Relaxed crystal structures

Ag2TaNbTe5 (Fmmm), relaxed in r2SCAN+rVV10:
{"group": "Fmmm", "cell": {"a": 9.123, "b": 10.564, "c": 19.835}, "sites": [["Ag", "8g", 0.2119, 0, 0], ["Ag", "8h", 0, 0.3749, 0], ["Ta", "8i", 0, 0, 0.2763], ["Nb", "8f", 0.25, 0.25, 0.25], ["Te", "8e", 0.25, 0.25, 0], ["Te", "16m", 0, 0.2173, 0.3438], ["Te", "16n", 0.2038, 0, 0.169]]}

Ag2TaNbTe5 (P3m1), relaxed in r2SCAN+rVV10:
{"group": "P3m1", "cell": {"a": 3.747, "c": 19.372}, "sites": [["Te", "1b", "1/3", "2/3", 0], ["Ag", "1a", 0, 0, 0.095], ["Te", "1a", 0, 0, 0.2341], ["Nb", "1b", "1/3", "2/3", 0.3261], ["Te", "1c", "2/3", "1/3", 0.4184], ["Te", "1a", 0, 0, 0.5835], ["Ta", "1b", "1/3", "2/3", 0.6747], ["Te", "1c", "2/3", "1/3", 0.7659], ["Ag", "1c", "2/3", "1/3", 0.9053]]}

Ag2TaNbTe5 (P1), relaxed in r2SCAN+rVV10:
{"group": "P1", "cell": {"a": 7.179, "b": 6.644, "c": 10.514, "alpha": 104.42, "beta": 79.46, "gamma": 89.93}, "sites": [["Ta", "1a", 0.01, 0.04, 0], ["Nb", "1a", 0.5132, 0.0391, -0.0014], ["Ta", "1a", 0.2554, 0.4045, 0.0086], ["Nb", "1a", 0.7603, 0.4089, 0.0124], ["Te", "1a", 0.954, 0.403, 0.2159], ["Te", "1a", 0.4514, 0.3851, 0.2112], ["Te", "1a", 0.2293, 0.8408, 0.1373], ["Te", "1a", 0.7167, 0.8518, 0.1527], ["Te", "1a", 0.3131, 0.06, 0.7975], ["Te", "1a", 0.8159, 0.0612, 0.7982], ["Te", "1a", 0.0471, 0.5978, 0.854], ["Te", "1a", 0.544, 0.5961, 0.8676], ["Te", "1a", 0.1638, 0.9537, 0.4927], ["Te", "1a", 0.6711, 0.4236, 0.5689], ["Ag", "1a", 0.9254, 1.0795, 0.3485], ["Ag", "1a", 0.5343, 1.0534, 0.421], ["Ag", "1a", 1.0187, 0.6105, 0.5868], ["Ag", "1a", 0.4223, 0.6436, 0.4837]]}

Ag2TaNbTe5 (P-1), relaxed in r2SCAN+rVV10:
{"group": "P-1", "cell": {"a": 7.027, "b": 6.7, "c": 40.521, "alpha": 95.48, "beta": 94.65, "gamma": 89.86}, "sites": [["Ta", "2i", 0.2888, 0.6535, 0.082], ["Ta", "2i", 0.7884, 0.6535, 0.082], ["Ta", "2i", 0.0403, 0.0265, 0.0853], ["Ta", "2i", 0.5402, 0.0265, 0.0854], ["Te", "2i", 0.3137, 0.943, 0.1355], ["Te", "2i", 0.8139, 0.9431, 0.1355], ["Te", "2i", 0.0562, 0.4308, 0.1192], ["Te", "2i", 0.5562, 0.4308, 0.1193], ["Te", "2i", 0.015, 0.7371, 0.0319], ["Te", "2i", 0.515, 0.7371, 0.0318], ["Te", "2i", 0.2727, 0.2494, 0.0481], ["Te", "2i", 0.7726, 0.2494, 0.0481], ["Nb", "2i", 0.1172, 0.3311, 0.2491], ["Nb", "2i", 0.6175, 0.3279, 0.2488], ["Nb", "2i", 0.3702, 0.7024, 0.2523], ["Nb", "2i", 0.8674, 0.7036, 0.2525], ["Te", "2i", 0.1422, 0.6233, 0.3028], ["Te", "2i", 0.6425, 0.6127, 0.3031], ["Te", "2i", 0.3847, 0.1042, 0.287], ["Te", "2i", 0.8861, 0.107, 0.2875], ["Te", "2i", 0.3434, 0.4133, 0.1988], ["Te", "2i", 0.844, 0.4142, 0.1989], ["Te", "2i", 0.1011, -0.0739, 0.2149], ["Te", "2i", 0.6012, -0.0749, 0.2146], ["Te", "2i", 0.2199, 0.4697, 0.3898], ["Te", "2i", 0.707, -0.0446, 0.3852], ["Te", "2i", 0.7001, 0.442, 0.4626], ["Te", "2i", 0.1909, -0.0776, 0.4639], ["Ag", "2i", -0.0532, 0.2146, 0.3543], ["Ag", "2i", 0.4102, 0.1676, 0.3546], ["Ag", "2i", -0.0106, 0.2021, 0.4239], ["Ag", "2i", 0.4072, 0.1602, 0.4243], ["Ag", "2i", 0.8504, 0.588, 0.4057], ["Ag", "2i", 0.4978, 0.7465, 0.4282], ["Ag", "2i", 0.0529, 0.2951, 0.4949], ["Ag", "2i", 0.4512, 0.2055, 0.4995]]}

TaTe2 (C2/m), no spin, relaxed in r2SCAN+rVV10:
{"group": "C2/m", "cell": {"a": 14.502, "b": 3.564, "c": 6.679, "beta": 112.52}, "sites": [["Ta", "4i", 0.2448, 0, 0.3096], ["Te", "4i", 0.1438, 0, 0.8403], ["Te", "4i", 0.4045, 0, 0.7037]]}

Ag2TaNbTe5 (Cmc21), relaxed in r2SCAN+rVV10:
{"group": "Cmc2_1", "cell": {"a": 3.8, "b": 13.974, "c": 16.56}, "sites": [["Ta", "4a", 0, 0.1951, 0.106], ["Nb", "4a", 0, 0.1926, 0.3761], ["Ag", "4a", 0, 0.6489, 0.241], ["Ag", "4a", 0, 0.9871, 0.2438], ["Te", "4a", 0, 0.5494, 0.0971], ["Te", "4a", 0, 0.5467, 0.3854], ["Te", "4a", 0, 0.1718, 0.9334], ["Te", "4a", 0, 0.1699, 0.5499], ["Te", "4a", 0, 0.316, 0.2411]]}

Ag2TaNbTe5 (P-1), relaxed in r2SCAN+rVV10:
{"group": "P-1", "cell": {"a": 7.349, "b": 9.932, "c": 19.833, "alpha": 78.63, "beta": 89.38, "gamma": 79.02}, "sites": [["Ta", "2i", 0.094, 0.5912, 0.1759], ["Ta", "2i", 0.5992, 0.5899, 0.1756], ["Ta", "2i", 0.2713, 0.8763, 0.1693], ["Nb", "2i", 0.7812, 0.8729, 0.1713], ["Nb", "2i", 0.4141, 0.3098, 0.1773], ["Nb", "2i", 0.9191, 0.3019, 0.1806], ["Te", "2i", 0.3284, 0.6565, 0.2729], ["Te", "2i", 0.8284, 0.6501, 0.2752], ["Te", "2i", 0.159, 0.3364, 0.2779], ["Te", "2i", 0.6522, 0.337, 0.2769], ["Te", "2i", 0.9915, 0.0045, 0.2527], ["Te", "2i", 0.4877, 0.0173, 0.2369], ["Te", "2i", 0.364, 0.5327, 0.0761], ["Te", "2i", 0.8658, 0.5266, 0.0778], ["Te", "2i", 0.0361, 0.843, 0.0713], ["Te", "2i", 0.5372, 0.8431, 0.0727], ["Te", "2i", 0.2015, 0.1712, 0.1016], ["Te", "2i", 0.7044, 0.1695, 0.1029], ["Te", "2i", 0.9542, 0.1973, 0.4548], ["Te", "2i", 0.2511, 0.4733, 0.4521], ["Te", "2i", 0.453, 0.9483, 0.3892], ["Ag", "2i", 0.0564, -0.0536, 0.3973], ["Ag", "2i", 0.5865, 0.3341, 0.4234], ["Ag", "2i", 0.8685, 0.5002, 0.4117], ["Ag", "2i", 0.3193, -0.0387, 0.5283], ["Ag", "2i", 0.5138, 0.3386, 0.576], ["Ag", "2i", 0.8037, 0.7687, 0.4424]]}

AgTa2Te4 (C2/m), no spin, relaxed in r2SCAN+rVV10:
{"group": "C2/m", "cell": {"a": 16.798, "b": 3.536, "c": 6.63, "beta": 112.27}, "sites": [["Ag", "2a", 0, 0, 0], ["Ta", "4i", 0.2435, 0, 0.6722], ["Te", "4i", 0.1582, 0, 0.9834], ["Te", "4i", 0.3876, 0, 0.5617]]}

Ag2TaNbTe5 (P-1), relaxed in r2SCAN+rVV10:
{"group": "P-1", "cell": {"a": 7.177, "b": 7.622, "c": 38.288, "alpha": 89.8, "beta": 89.41, "gamma": 61.62}, "sites": [["Ta", "2i", 0.1931, 0.6066, 0.0855], ["Ta", "2i", 0.693, 0.6064, 0.0855], ["Ta", "2i", 0.2571, 0.9789, 0.0891], ["Ta", "2i", 0.7566, 0.979, 0.089], ["Te", "2i", 0.0587, 0.87, 0.141], ["Te", "2i", 0.5591, 0.8695, 0.141], ["Te", "2i", 0.0625, 0.3651, 0.1242], ["Te", "2i", 0.5621, 0.365, 0.1241], ["Te", "2i", 0.3909, 0.7161, 0.0335], ["Te", "2i", 0.8908, 0.716, 0.0335], ["Te", "2i", 0.3876, 0.2206, 0.0502], ["Te", "2i", 0.8877, 0.2206, 0.0503], ["Nb", "2i", 0.1422, 0.1964, 0.2598], ["Nb", "2i", 0.6406, 0.1951, 0.2602], ["Nb", "2i", 0.2105, 0.5646, 0.2631], ["Nb", "2i", 0.7085, 0.5595, 0.2638], ["Te", "2i", 0.0052, 0.4702, 0.316], ["Te", "2i", 0.5087, 0.4555, 0.3164], ["Te", "2i", 0.0147, 0.9453, 0.2993], ["Te", "2i", 0.515, 0.9484, 0.2965], ["Te", "2i", 0.3417, 0.3018, 0.2076], ["Te", "2i", 0.8427, 0.2996, 0.2079], ["Te", "2i", 0.3388, 0.8077, 0.2241], ["Te", "2i", 0.8369, 0.807, 0.2247], ["Te", "2i", 0.3253, 0.8157, 0.4969], ["Te", "2i", 0.2033, 0.5855, 0.4106], ["Te", "2i", 0.6246, 0.8512, 0.3874], ["Te", "2i", -0.1092, 0.2997, 0.409], ["Ag", "2i", 0.8499, 0.6386, 0.4541], ["Ag", "2i", 0.2385, 0.9245, 0.4244], ["Ag", "2i", 0.5476, 0.2489, 0.3874], ["Ag", "2i", 0.2666, 0.4552, 0.4811], ["Ag", "2i", 0.5186, 1.045, 0.4523], ["Ag", "2i", 1.0501, 0.2244, 0.4796], ["Ag", "2i", -0.037, 0.939, 0.3706], ["Ag", "2i", 0.2352, 0.1261, 0.3578]]}

Ag2TaNbTe5 (C2/m), relaxed in r2SCAN+rVV10:
{"group": "C2/m", "cell": {"a": 19.024, "b": 3.729, "c": 40.376, "beta": 105.83}, "sites": [["Ta", "4i", 0.8766, 0, 0.0869], ["Ta", "4i", 0.5182, 0, 0.0842], ["Nb", "4i", 0.2361, 0, 0.0894], ["Te", "4i", 0.4559, 0, 0.1358], ["Te", "4i", 0.2987, 0, 0.038], ["Te", "4i", 0.7994, 0, 0.1386], ["Te", "4i", 0.9551, 0, 0.0353], ["Te", "4i", 0.1199, 0, 0.123], ["Te", "4i", 0.633, 0, 0.0502], ["Ta", "4i", 0.6326, 0, 0.262], ["Nb", "4i", 0.2699, 0, 0.2567], ["Nb", "4i", 0.9891, 0, 0.262], ["Te", "4i", 0.2135, 0, 0.3109], ["Te", "4i", 0.055, 0, 0.2122], ["Te", "4i", 0.5494, 0, 0.3116], ["Te", "4i", 0.7065, 0, 0.208], ["Te", "4i", 0.8731, 0, 0.2949], ["Te", "4i", 0.3861, 0, 0.2227], ["Te", "4i", 0.621, 0, 0.5013], ["Te", "4i", 0.9357, 0, 0.3877], ["Te", "4i", 0.7077, 0, 0.4041], ["Ag", "4i", 0.5017, 0, 0.4436], ["Ag", "4i", 0.126, 0, 0.4393], ["Ag", "4i", 0.7524, 0, 0.4743], ["Ag", "4i", 0.8813, 0, 0.4448], ["Ag", "4i", 0.5533, 0, 0.3826], ["Ag", "4i", 0.3081, 0, 0.3842]]}

Ag2TaNbTe5 (P-1), relaxed in r2SCAN+rVV10:
{"group": "P-1", "cell": {"a": 7.15, "b": 6.712, "c": 38.924, "alpha": 96.95, "beta": 89.86, "gamma": 90.29}, "sites": [["Ta", "2i", -0.0016, 0.6654, 0.0847], ["Ta", "2i", 0.4981, 0.6656, 0.0849], ["Ta", "2i", 0.2477, 0.0401, 0.0883], ["Ta", "2i", 0.7485, 0.04, 0.0883], ["Te", "2i", -0.0028, 0.9661, 0.1398], ["Te", "2i", 0.4971, 0.9672, 0.1399], ["Te", "2i", 0.247, 0.4499, 0.1232], ["Te", "2i", 0.7478, 0.4497, 0.1231], ["Te", "2i", 0.2495, 0.7396, 0.0332], ["Te", "2i", 0.749, 0.7395, 0.0332], ["Te", "2i", -0.001, 0.2557, 0.0498], ["Te", "2i", 0.499, 0.2561, 0.05], ["Nb", "2i", 0.2474, 0.3758, 0.2583], ["Nb", "2i", 0.7408, 0.3764, 0.2586], ["Nb", "2i", -0.0071, 0.7404, 0.2614], ["Nb", "2i", 0.4949, 0.7493, 0.2629], ["Te", "2i", 0.2395, 0.6769, 0.3138], ["Te", "2i", 0.7463, 0.6779, 0.3143], ["Te", "2i", -0.0052, 0.1449, 0.2925], ["Te", "2i", 0.4938, 0.1575, 0.2994], ["Te", "2i", -0.0048, 0.4423, 0.2065], ["Te", "2i", 0.4958, 0.4497, 0.2069], ["Te", "2i", 0.2469, -0.0369, 0.2232], ["Te", "2i", 0.744, -0.0358, 0.2233], ["Te", "2i", 1.0192, 0.2222, 0.3701], ["Te", "2i", 0.5223, 0.7027, 0.4066], ["Te", "2i", 0.002, 0.7266, 0.455], ["Te", "2i", 0.4367, 0.273, 0.463], ["Ag", "2i", 0.4731, 0.3342, 0.3665], ["Ag", "2i", 0.7127, 0.9904, 0.3776], ["Ag", "2i", 0.1402, 0.6228, 0.3859], ["Ag", "2i", 0.7595, 0.3811, 0.4206], ["Ag", "2i", 0.2866, 0.0349, 0.4038], ["Ag", "2i", 0.7611, 0.0375, 0.4583], ["Ag", "2i", 0.1963, 0.5498, 0.5066], ["Ag", "2i", 0.389, -0.1396, 0.4744]]}

TaNbTe4 (P21/m), no spin, relaxed in r2SCAN+rVV10:
{"group": "P2_1/m", "cell": {"a": 6.715, "b": 3.557, "c": 13.405, "beta": 94.73}, "sites": [["Ta", "2e", 0.1849, 0.25, 0.4949], ["Nb", "2e", 0.3141, 0.25, 0.0052], ["Te", "2e", 0.5486, 0.25, 0.845], ["Te", "2e", 0.5537, 0.25, 0.3939], ["Te", "2e", 0.9473, 0.25, 0.1067], ["Te", "2e", 0.951, 0.25, 0.6549]]}

Ag2TaNbTe5 (P-1), relaxed in r2SCAN+rVV10:
{"group": "P-1", "cell": {"a": 7.18, "b": 7.585, "c": 19.491, "alpha": 81.69, "beta": 80.59, "gamma": 61.97}, "sites": [["Ag", "2i", 0.0357, 0.2276, 0.0952], ["Ag", "2i", 0.1593, 0.0362, 0.8969], ["Ag", "2i", 0.1915, 0.3618, 0.9616], ["Ag", "2i", 0.4369, 0.3072, 0.0764], ["Ta", "2i", 0.073, 0.5167, 0.3192], ["Ta", "2i", 0.4252, 0.4939, 0.6793], ["Nb", "2i", 0.0006, 0.8555, 0.6726], ["Nb", "2i", 0.4915, 0.8558, 0.6726], ["Te", "2i", 0.0928, 0.5653, 0.7844], ["Te", "2i", 0.0963, 0.084, 0.7555], ["Te", "2i", 0.165, 0.2313, 0.4304], ["Te", "2i", 0.1743, 0.7383, 0.3983], ["Te", "2i", 0.1897, 0.6965, 0.0165], ["Te", "2i", 0.3226, 0.2627, 0.602], ["Te", "2i", 0.3326, 0.7753, 0.5671], ["Te", "2i", 0.4057, 0.9049, 0.2587], ["Te", "2i", 0.4112, 0.4302, 0.2149], ["Te", "2i", 0.4497, 0.9359, 0.1071]]}
